Relaxed structures from a DFT study of ZrCp(NMe2)3 adsorbed on fluorinated monoclinic HfO2(-111), with 18.3 F per nm²

They can include metastable forms and reference structures, such as a clean host or a free molecule. Learned potentials proposed many of the starting structures, and made any amorphous part.

A slab (C11F48H23Hf36N3O48Zr), relaxed in r2SCAN+rVV10 with the first 48 atoms held:
170
Lattice="11.8704 0 0 -4.9449 11.0328 0 0 0 35" pbc="T T F"
F 9.338 1.95 5.002
F 3.736 5.632 5
F -1.868 9.308 5
F 0.893 5.012 5.549
F 6.496 1.331 5.55
F 7.156 8.689 5.55
F 2.478 2.905 5.79
F 8.741 6.584 5.793
F 3.136 10.257 5.793
F -0.059 2.375 5.91
F 6.208 6.051 5.912
F 0.603 9.726 5.913
F 7.902 3.656 6.112
F 2.297 7.333 6.113
F -3.308 11.009 6.113
F 10.588 0.273 6.436
F 4.982 3.952 6.436
F -0.624 7.63 6.437
O 4.238 0.622 6.831
Hf 9.644 2.478 6.787
O -1.368 4.301 6.831
Hf 4.039 6.155 6.787
O 4.898 7.978 6.832
Hf -1.566 9.832 6.787
Hf 6.326 0.195 7.047
Hf 0.721 3.875 7.045
Hf 6.986 7.552 7.046
Hf 3.796 2.488 7.232
Hf -1.809 6.166 7.234
Hf 4.457 9.844 7.234
F 8.348 0.873 7.5
F 2.743 4.551 7.499
F -2.862 8.229 7.502
Hf 0.484 0.349 7.714
Hf 6.749 4.027 7.713
Hf 1.143 7.705 7.713
F 1.806 2.053 7.871
O 5.873 2.157 7.941
F 8.072 5.729 7.873
O 0.267 5.835 7.941
F 2.467 9.407 7.875
O 6.533 9.512 7.942
O -0.677 2.062 8.205
O 5.588 5.74 8.205
O -0.017 9.419 8.206
O 8.494 3.226 8.455
O 2.889 6.904 8.455
O -2.716 10.583 8.455
O 3.807 2.925 9.157
O -1.794 6.593 9.169
O 4.464 10.278 9.197
O 6.584 0.148 9.463
O 1.016 3.867 9.473
O 7.264 7.585 9.498
O 0.229 0.255 9.809
O 6.463 3.956 9.804
O 0.87 7.603 9.811
Hf 5.533 1.953 10.058
Hf -0.098 5.634 10.078
Hf 6.132 9.363 10.134
O 4.2 0.41 10.249
Hf -0.308 2.296 10.284
O -1.369 4.077 10.252
Hf 5.986 6.006 10.304
O 4.857 7.79 10.254
Hf 0.377 9.666 10.282
O 9.648 1.686 10.546
Hf 8.511 3.464 10.525
Hf 2.926 7.145 10.503
Hf -2.668 10.824 10.491
O 4.045 5.353 10.582
O -1.574 9.038 10.562
Hf 2.754 3.793 10.693
Hf -2.871 7.471 10.707
Hf 8.343 0.148 10.793
O 1.744 1.851 11.026
O 8.01 5.546 10.987
O 2.403 9.188 11.01
O 7.265 1.909 11.134
O 1.64 5.562 11.331
O -3.953 9.29 11.373
O 4.41 2.77 11.613
O -1.174 6.503 11.614
O 5.179 10.302 11.711
O 6.069 6.404 12.349
O -0.335 2.374 12.409
O 0.436 10.066 12.362
O 2.647 0.014 12.647
O 9.051 3.889 12.566
O 3.323 7.37 12.577
F 6.364 3.907 12.833
O 2.402 3.617 12.872
O -3.191 7.316 12.868
F 0.81 7.428 12.879
O 3.046 10.883 12.919
Hf 1.506 1.773 13.099
Hf 7.764 5.418 13.113
Hf 2.196 9.08 13.098
F -0.086 4.867 13.34
F 0.237 0.014 13.356
F 5.808 1.435 13.479
Hf 4.503 3.35 13.491
Hf -1.15 6.912 13.545
F 6.273 8.711 13.546
Hf -3.485 9.277 13.637
Hf 1.952 5.614 13.698
Hf 5.009 10.762 13.714
O 4.035 5.226 13.898
O -1.434 8.84 13.852
Hf 10.372 3.233 13.963
Hf 4.916 7.055 13.996
Hf -0.614 10.707 13.971
O 9.348 1.555 14.304
F 3.401 1.777 14.308
F 3.979 9.072 14.327
F -2.398 5.566 14.455
F 0.433 2.255 14.724
F 6.644 5.937 14.713
F 0.982 9.45 14.701
F 7.979 3.559 14.836
F 2.591 7.181 14.825
F 0.148 6.568 15.018
F -2.516 10.659 15.029
Hf 7.209 1.705 15.159
F 5.567 3.122 15.211
F 1.845 4.544 15.266
F 8.121 8.359 15.283
F 5.909 10.473 15.398
F 5.342 0.574 15.603
F -1.289 3.756 15.793
F 2.994 11.021 15.807
F 5 7.319 15.893
H -0.012 9.247 16.818
H 1.505 7.421 16.987
H 10.473 0.732 17.229
H 9.153 2.74 17.186
H 7.96 4.042 17.238
H 4.971 9.151 17.207
N 7.113 2.08 17.276
H 5.672 3.642 17.44
H 5.004 2.004 17.536
C 8.197 3.042 17.613
C 5.847 2.632 17.818
H 3.07 7.638 17.763
C 0.328 9.54 17.817
C 2.003 7.824 17.873
H 0.121 10.616 17.936
N 1.736 9.241 18.009
C 10.092 0.164 18.063
C 4.87 9.813 18.053
Zr 2.65 10.99 18.418
H -0.302 9.019 18.55
H 8.321 3.112 18.697
H 1.628 7.268 18.744
H 5.897 2.673 18.906
C 4.414 9.456 19.345
C 9.817 0.659 19.363
H 9.943 1.681 19.691
H 4.105 8.472 19.66
N 6.533 0.47 20.122
C 4.424 10.614 20.157
H 7.627 2.253 20.422
H 0.503 9.712 20.352
C 6.93 1.593 20.944
C 0.739 10.622 20.899
H 4.74 0.082 21.173
H 6.063 2.203 21.236
H 4.125 10.665 21.193
H 1.232 10.326 21.839
H 7.421 1.266 21.875

A slab (C11F48H23Hf36N3O48Zr), relaxed in r2SCAN+rVV10 with the first 48 atoms held:
170
Lattice="11.8704 0 0 -4.9449 11.0328 0 0 0 35" pbc="T T F"
F 9.338 1.95 5.002
F 3.736 5.632 5
F -1.868 9.308 5
F 0.893 5.012 5.549
F 6.496 1.331 5.55
F 7.156 8.689 5.55
F 2.478 2.905 5.79
F 8.741 6.584 5.793
F 3.136 10.257 5.793
F -0.059 2.375 5.91
F 6.208 6.051 5.912
F 0.603 9.726 5.913
F 7.902 3.656 6.112
F 2.297 7.333 6.113
F -3.308 11.009 6.113
F 10.588 0.273 6.436
F 4.982 3.952 6.436
F -0.624 7.63 6.437
O 4.238 0.622 6.831
Hf 9.644 2.478 6.787
O -1.368 4.301 6.831
Hf 4.039 6.155 6.787
O 4.898 7.978 6.832
Hf -1.566 9.832 6.787
Hf 6.326 0.195 7.047
Hf 0.721 3.875 7.045
Hf 6.986 7.552 7.046
Hf 3.796 2.488 7.232
Hf -1.809 6.166 7.234
Hf 4.457 9.844 7.234
F 8.348 0.873 7.5
F 2.743 4.551 7.499
F -2.862 8.229 7.502
Hf 0.484 0.349 7.714
Hf 6.749 4.027 7.713
Hf 1.143 7.705 7.713
F 1.806 2.053 7.871
O 5.873 2.157 7.941
F 8.072 5.729 7.873
O 0.267 5.835 7.941
F 2.467 9.407 7.875
O 6.533 9.512 7.942
O -0.677 2.062 8.205
O 5.588 5.74 8.205
O -0.017 9.419 8.206
O 8.494 3.226 8.455
O 2.889 6.904 8.455
O -2.716 10.583 8.455
O 3.807 2.926 9.19
O -1.783 6.574 9.168
O 4.471 10.259 9.168
O 6.586 0.217 9.468
O 1.008 3.871 9.529
O 7.272 7.569 9.458
O 0.222 0.246 9.815
O 6.478 3.93 9.826
O 0.867 7.598 9.819
Hf 5.468 1.995 10.118
Hf -0.072 5.636 10.106
Hf 6.167 9.326 10.082
O 4.878 7.78 10.233
O 4.201 0.422 10.287
Hf -0.292 2.298 10.303
O -1.395 4.095 10.33
Hf 5.971 5.995 10.284
Hf 0.359 9.673 10.305
O 9.576 1.688 10.492
Hf 8.532 3.489 10.518
O 4.037 5.366 10.532
Hf 2.93 7.148 10.523
Hf -2.679 10.832 10.509
O -1.585 9.039 10.553
Hf 8.334 0.113 10.671
Hf -2.856 7.461 10.684
Hf 2.766 3.795 10.788
O 1.855 1.827 10.995
O 8.018 5.564 10.976
O 2.375 9.222 10.974
O 7.185 1.872 11.362
O 1.678 5.585 11.359
O -3.999 9.242 11.363
O -1.17 6.527 11.614
O 5.139 10.248 11.634
O 4.471 2.884 11.734
O -0.276 2.255 12.269
O 5.973 6.253 12.359
O 0.398 10.008 12.38
O 8.533 3.676 12.606
O 3.42 7.587 12.555
O -2.413 10.955 12.651
O -3.216 7.264 12.826
O 3.031 10.972 12.815
O 2.272 3.551 12.952
F 0.827 7.4 12.979
Hf 1.349 1.71 13.083
Hf 7.689 5.441 13.097
Hf 2.107 9.103 13.098
F -0.103 4.904 13.277
F -4.796 10.925 13.45
Hf 7.666 1.974 13.495
F 6.325 3.707 13.533
Hf -1.183 6.778 13.572
F 6.093 8.709 13.587
Hf -3.507 9.19 13.593
Hf 4.989 10.641 13.568
F 5.538 1.336 13.656
O 9.656 1.564 13.752
Hf 4.284 3.266 13.762
O 3.891 5.207 13.858
Hf 1.778 5.477 13.879
O -1.478 8.724 13.92
Hf 4.784 6.992 14.026
Hf -0.757 10.634 14.11
F 3.159 1.657 14.377
F 9.34 5.552 14.464
F 3.789 9.268 14.481
F 6.575 5.945 14.723
F 1.02 9.543 14.741
F 2.599 7.117 14.806
F 0.311 2.03 14.9
F -2.763 10.529 15.008
F 0.153 6.448 15.078
F 7.622 0.92 15.21
F 8.434 3.197 15.2
F 7.928 8.285 15.221
F 1.842 4.366 15.416
F 10.555 0.086 15.541
Hf 10.191 2.205 15.633
F 4.923 3.213 15.586
F 4.514 0.088 15.924
F 4.941 7.428 15.879
F -0.975 3.893 16.147
H 9.064 5.062 16.736
H 6.431 4.533 16.887
H 8.267 0.092 17.303
H 6.682 1.923 17.257
C 8.468 5.057 17.632
H 4.976 10.587 17.614
H -0.106 1.28 17.651
N 9.64 1.677 17.665
C 7.079 4.796 17.711
H 5.848 0.501 17.825
C 9.16 0.285 17.895
H 5.041 2.089 17.859
C 5.986 1.564 18.043
C 11.005 1.807 18.257
H -0.576 2.855 18.343
C 8.937 5.343 18.931
H 8.929 0.129 18.954
Zr 8.148 2.917 19.003
C 6.685 4.929 19.062
H 11.035 1.35 19.248
H -1.915 5.594 19.188
N 6.519 1.795 19.375
H 5.684 4.794 19.445
C 7.836 5.257 19.821
H 4.666 2.154 20.313
H 5.255 0.491 20.432
C 5.573 1.543 20.428
N 9.137 2.687 20.795
H 8.322 0.736 20.902
H 7.863 5.415 20.889
H -1.793 4.532 21.171
C 9.018 1.383 21.437
H 6.018 1.77 21.398
H 9.99 0.87 21.494
C 9.966 3.545 21.613
H -0.898 3.118 21.736
H 8.649 1.489 22.467
H 9.545 3.662 22.622

The free adsorbate (C11H23N3Zr), relaxed in r2SCAN+rVV10:
38
C11H23N3Zr
Zr 0.291 -0.078 -0.03
C 2.721 0.638 0.293
C 2.726 -0.072 -0.932
C 2.417 -1.42 -0.658
C 2.215 -1.549 0.735
C 2.407 -0.276 1.325
H 2.909 1.694 0.416
H 2.928 0.34 -1.909
H 2.33 -2.208 -1.39
H 1.948 -2.454 1.262
H 2.319 -0.044 2.376
C -1.379 2.355 -0.735
N -0.064 1.765 -0.932
C 0.75 2.657 -1.726
H -1.303 3.354 -0.278
H -1.916 2.478 -1.689
H -1.994 1.738 -0.076
H 0.848 3.645 -1.248
H 0.309 2.83 -2.719
H 1.751 2.257 -1.874
C -1.717 -0.872 2.308
N -0.835 0.091 1.692
C -0.579 1.215 2.567
H -1.294 -1.286 3.238
H -2.683 -0.416 2.576
H -1.91 -1.7 1.625
H -1.509 1.746 2.822
H -0.111 0.909 3.516
H 0.085 1.94 2.085
C -1.983 -1.196 -1.622
N -0.752 -1.595 -0.965
C -0.528 -3.011 -1.127
H -2.852 -1.723 -1.2
H -1.959 -1.414 -2.7
H -2.163 -0.123 -1.512
H -1.374 -3.594 -0.732
H -0.417 -3.291 -2.186
H 0.368 -3.332 -0.595
